Relaxed structures from a DFT study of the reaction O-H* + O-Hf(C5H5)(NMe2)2* → (O)2Hf(C5H5)(NMe2)* + HNMe2 (later ligand exchange; following O-H* + HfCp(NMe2)3 → O-Hf(C5H5)(NMe2)2* + HNMe2; the grafted Hf is bonded to two O and one OH of the surface) on hydroxylated monoclinic HfO2(001), with 7.6 bridging OH per nm²

They can include metastable forms and reference structures, such as a clean host or a free molecule. Learned potentials proposed many of the starting structures, and made any amorphous part.

A slab (C7H25Hf33NO72), relaxed in r2SCAN+rVV10 with the first 36 atoms held:
138
Lattice="10.179 0 0 0 10.3684 0 0 0 27.5" pbc="T T F"
H 3.292 1.962 6
H 8.381 1.962 6.001
H 3.289 7.146 6
H 8.379 7.145 6
O 3.831 1.323 6.473
O 8.92 1.324 6.473
O 3.829 6.508 6.472
O 8.919 6.507 6.472
H 0.565 0.193 6.641
H 5.654 0.192 6.641
H 0.564 5.377 6.64
H 5.653 5.374 6.643
O 4.339 3.886 6.775
O 9.429 3.885 6.775
O 4.34 9.07 6.774
O 9.429 9.07 6.774
O 1.188 0.791 7.1
O 6.277 0.791 7.099
O 1.187 5.975 7.099
O 6.276 5.973 7.1
Hf 2.993 4.966 7.691
Hf 8.083 4.966 7.691
Hf 2.994 10.15 7.691
Hf 8.083 10.15 7.691
Hf 5.069 2.406 7.925
Hf 10.158 2.406 7.924
Hf 5.069 7.59 7.924
Hf 10.158 7.59 7.924
O 1.733 3.438 8.218
O 6.823 3.437 8.218
O 1.733 8.621 8.218
O 6.823 8.621 8.218
O 3.591 1.225 9.029
O 8.681 1.225 9.029
O 3.592 6.409 9.028
O 8.681 6.409 9.028
O 4.031 3.886 9.319
O 9.128 3.891 9.306
O 4.036 9.071 9.308
O 9.121 9.069 9.308
O 5.91 1.635 9.824
O 0.808 1.654 9.84
O 0.811 6.835 9.848
O 5.907 6.817 9.829
Hf 2.456 2.78 10.213
Hf 7.556 2.77 10.193
Hf 2.469 7.953 10.201
Hf 7.55 7.952 10.199
Hf 9.791 0.21 10.645
Hf 4.695 0.225 10.651
Hf 4.692 5.403 10.659
Hf 9.805 5.393 10.666
O 1.308 9.448 10.926
O 6.373 4.245 10.952
O 1.316 4.279 10.955
O 6.374 9.432 10.95
O 3.126 1.33 11.594
O 8.219 1.318 11.584
O 3.123 6.507 11.614
O 8.221 6.511 11.608
O 8.709 3.826 11.841
O 3.627 3.855 11.902
O 3.627 9.008 11.871
O 8.702 9.022 11.866
O 0.358 0.872 12.522
O 5.455 0.93 12.515
O 5.463 6.107 12.518
O 0.339 6.055 12.583
Hf 7.143 4.95 12.795
Hf 2.061 10.125 12.801
Hf 7.133 10.143 12.804
Hf 2.081 4.958 12.878
Hf 9.389 2.386 13.239
Hf 4.286 2.421 13.293
Hf 4.262 7.555 13.286
Hf 9.358 7.588 13.27
O 0.908 3.453 13.575
O 0.853 8.675 13.592
O 5.944 3.553 13.661
O 5.923 8.7 13.654
O 7.809 1.283 14.142
O 2.703 1.279 14.153
O 2.709 6.491 14.207
O 7.753 6.46 14.21
O 8.312 3.938 14.355
O 3.17 9.121 14.416
O 8.238 9.143 14.416
O 3.198 3.972 14.521
O 5.008 1.715 15.206
O 10.08 1.758 15.252
O 5.027 6.887 15.309
O 9.998 7.013 15.279
Hf 1.68 2.76 15.514
Hf 6.755 2.776 15.531
Hf 1.643 7.916 15.507
Hf 6.734 7.986 15.504
Hf 3.749 0.209 15.734
Hf 8.863 5.331 15.708
Hf 8.813 0.237 15.771
Hf 3.787 5.401 16.069
O 0.491 4.463 16.163
O 0.443 9.596 16.334
O 5.596 9.62 16.295
O 5.481 4.128 16.536
H 1.123 5.176 16.505
H 1.095 10.272 16.626
O 2.401 1.252 16.7
O 7.413 1.253 16.694
O 2.16 6.384 16.703
H 6.221 10.298 16.657
O 7.459 6.464 16.839
O 7.949 3.915 16.859
O 2.927 8.971 16.865
O 8.014 8.996 16.963
O 2.77 3.771 17.059
H 8.659 8.369 17.301
H 3.308 3.07 17.435
H 2.692 9.017 17.793
H 4.961 7.981 17.868
Hf 6.649 5.029 17.972
N 4.614 5.915 18.233
C 4.581 7.319 18.643
H 3.547 7.614 18.857
H 9.69 4.926 18.98
H 2.759 5.358 19.104
H 3.992 4.099 19.173
C 3.83 5.176 19.242
H 8.219 2.74 19.401
C 8.728 4.905 19.474
H 5.158 7.491 19.562
C 7.957 3.742 19.708
H 8.316 7.05 19.912
C 8.006 6.016 19.959
C 6.752 4.135 20.331
H 4.107 5.489 20.255
C 6.783 5.546 20.482
H 5.958 3.479 20.655
H 6.024 6.15 20.95

A slab (C7H25Hf33NO72), relaxed in r2SCAN+rVV10 with the first 36 atoms held:
138
Lattice="10.179 0 0 0 10.3684 0 0 0 27.5" pbc="T T F"
H 3.292 1.962 6
H 8.381 1.962 6.001
H 3.289 7.146 6
H 8.379 7.145 6
O 3.831 1.323 6.473
O 8.92 1.324 6.473
O 3.829 6.508 6.472
O 8.919 6.507 6.472
H 0.565 0.193 6.641
H 5.654 0.192 6.641
H 0.564 5.377 6.64
H 5.653 5.374 6.643
O 4.339 3.886 6.775
O 9.429 3.885 6.775
O 4.34 9.07 6.774
O 9.429 9.07 6.774
O 1.188 0.791 7.1
O 6.277 0.791 7.099
O 1.187 5.975 7.099
O 6.276 5.973 7.1
Hf 2.993 4.966 7.691
Hf 8.083 4.966 7.691
Hf 2.994 10.15 7.691
Hf 8.083 10.15 7.691
Hf 5.069 2.406 7.925
Hf 10.158 2.406 7.924
Hf 5.069 7.59 7.924
Hf 10.158 7.59 7.924
O 1.733 3.438 8.218
O 6.823 3.437 8.218
O 1.733 8.621 8.218
O 6.823 8.621 8.218
O 3.591 1.225 9.029
O 8.681 1.225 9.029
O 3.592 6.409 9.028
O 8.681 6.409 9.028
O 4.037 3.886 9.312
O 9.122 3.891 9.314
O 4.035 9.071 9.309
O 9.123 9.07 9.307
O 5.904 1.643 9.828
O 0.811 1.652 9.843
O 0.807 6.837 9.847
O 5.909 6.821 9.831
Hf 2.463 2.777 10.206
Hf 7.548 2.776 10.201
Hf 2.467 7.952 10.198
Hf 7.553 7.955 10.201
Hf 9.791 0.213 10.649
Hf 4.692 0.221 10.65
Hf 4.71 5.396 10.66
Hf 9.79 5.4 10.661
O 1.309 4.282 10.931
O 1.301 9.444 10.934
O 6.385 9.446 10.935
O 6.388 4.249 10.971
O 3.125 1.326 11.596
O 8.22 1.327 11.587
O 3.131 6.506 11.6
O 8.216 6.511 11.611
O 3.627 3.842 11.877
O 8.711 3.839 11.877
O 3.616 9.019 11.871
O 8.71 9.011 11.863
O 0.338 0.86 12.543
O 5.463 0.93 12.514
O 5.467 6.097 12.527
O 0.338 6.055 12.572
Hf 2.053 4.939 12.828
Hf 7.171 4.967 12.849
Hf 2.041 10.113 12.813
Hf 7.152 10.152 12.79
Hf 4.292 2.403 13.269
Hf 9.376 2.404 13.262
Hf 4.26 7.556 13.26
Hf 9.361 7.581 13.287
O 0.921 3.416 13.548
O 0.869 8.652 13.618
O 5.919 8.714 13.603
O 5.939 3.56 13.669
O 2.716 1.257 14.152
O 7.792 1.302 14.15
O 2.693 6.454 14.173
O 7.799 6.477 14.22
O 3.19 3.94 14.446
O 8.324 3.955 14.449
O 3.172 9.101 14.443
O 8.245 9.16 14.393
O 4.965 1.758 15.244
O 4.982 6.922 15.234
O 10.088 1.755 15.267
O 10.035 7.007 15.34
Hf 1.699 2.707 15.5
Hf 6.733 2.795 15.539
Hf 1.684 7.902 15.545
Hf 6.702 8.012 15.459
Hf 3.759 0.188 15.756
Hf 8.805 0.242 15.765
Hf 3.776 5.341 15.834
Hf 8.924 5.36 15.886
O 0.581 4.428 16.092
O 0.464 9.582 16.329
O 5.6 9.63 16.302
O 5.472 4.334 16.529
H 1.176 5.073 16.559
H 1.101 10.269 16.628
H 6.238 10.326 16.627
O 2.391 1.22 16.71
O 7.374 1.22 16.672
O 2.33 6.372 16.705
O 7.288 6.5 16.711
O 7.873 3.799 16.926
O 2.973 8.95 16.943
O 8.038 8.988 16.92
O 2.858 3.766 17.011
H 8.759 8.377 17.106
H 3.465 3.104 17.355
H 2.663 9.079 17.842
Hf 6.797 5.096 17.976
N 9.059 5.488 18.262
H 9.578 3.447 18.445
H 4.304 7.168 18.376
H 0.346 7.007 18.547
H 8.826 7.559 18.642
H 0.731 4.565 18.773
C 9.83 4.408 18.89
C 9.507 6.739 18.869
C 4.928 6.551 19.013
H 3.799 4.638 19.082
C 4.664 5.211 19.385
H 6.626 7.901 19.498
C 6.144 6.942 19.619
H 9.625 4.362 19.971
H 9.539 6.66 19.966
C 5.726 4.766 20.209
C 6.641 5.844 20.357
H 5.808 3.793 20.674
H 7.553 5.826 20.935
